Relaxed structures: Fm-3m Pt(111) on P63/mmc C(0001)

3 cells of Pt(111) on 4 of C(0001), with [11-2] along [11-20]; the film is strained by +1.9% and +1.9% in the plane and −2.3% along its normal. The learned potential PET-MAD placed the film on the substrate, for up to three pairs of terminations. DFT then relaxed up to 6 Å on each side of the interface, with the rest of the substrate held and the rest of the film rigid, and the same atoms of each slab alone.

The interface (C32Pt18), relaxed in r2SCAN+rVV10:
50
Lattice="4.912 0 0 -2.456 4.2539 0 0 0 38.4" pbc="T T F"
C -0.019 1.413 6.869
C 2.437 1.413 6.869
C 1.209 2.122 6.869
C 3.665 2.122 6.869
C -1.247 3.541 6.869
C 1.209 3.541 6.869
C -0.019 4.249 6.869
C 2.437 4.249 6.869
C 1.222 0.707 10.372
C 3.678 0.707 10.372
C 1.222 2.125 10.372
C 3.678 2.125 10.372
C -0.006 2.834 10.372
C 2.45 2.834 10.372
C -0.006 4.252 10.372
C 2.45 4.252 10.372
C 0.011 1.409 13.816
C 2.467 1.409 13.816
C -1.215 2.117 13.816
C 1.241 2.117 13.816
C -1.217 3.536 13.816
C 1.239 3.536 13.816
C -2.443 4.244 13.816
C 0.013 4.244 13.816
C 1.261 0.674 17.216
C 3.716 0.674 17.216
C -1.198 2.093 17.216
C 1.26 2.093 17.216
C 0.033 2.801 17.225
C 2.489 2.8 17.216
C -2.425 4.22 17.224
C 0.031 4.221 17.216
Pt 2.476 1.385 20.522
Pt 0.019 2.803 20.508
Pt -2.436 4.221 20.508
Pt -0.788 1.399 22.747
Pt 1.663 2.82 22.747
Pt -0.792 4.233 22.748
Pt 3.314 0.003 24.93
Pt 0.859 1.42 24.93
Pt -1.599 2.837 24.929
Pt 0.043 0.009 27.102
Pt 2.5 1.427 27.102
Pt 0.044 2.845 27.102
Pt 1.682 0.011 29.296
Pt -0.774 1.429 29.296
Pt 1.682 2.847 29.296
Pt 3.319 0.014 31.529
Pt 0.863 1.432 31.529
Pt -1.593 2.85 31.529

The strained slab of Fm-3m Pt(111) alone (Pt18), relaxed in r2SCAN+rVV10:
18
Lattice="4.912 0 0 -2.456 4.2539 0 0 0 25.6" pbc="T T F"
Pt 2.47 1.379 7.308
Pt 0.014 2.796 7.308
Pt 2.47 4.214 7.308
Pt 4.108 1.38 9.539
Pt 1.652 2.798 9.539
Pt -0.804 4.216 9.539
Pt 0.841 1.394 11.723
Pt -1.615 2.812 11.723
Pt 0.841 4.229 11.723
Pt 2.481 1.397 13.898
Pt 0.025 2.815 13.898
Pt -2.431 4.233 13.898
Pt -0.792 1.399 16.092
Pt 1.663 2.817 16.092
Pt -0.793 4.235 16.092
Pt 0.844 1.402 18.325
Pt -1.611 2.82 18.325
Pt 0.844 4.238 18.325
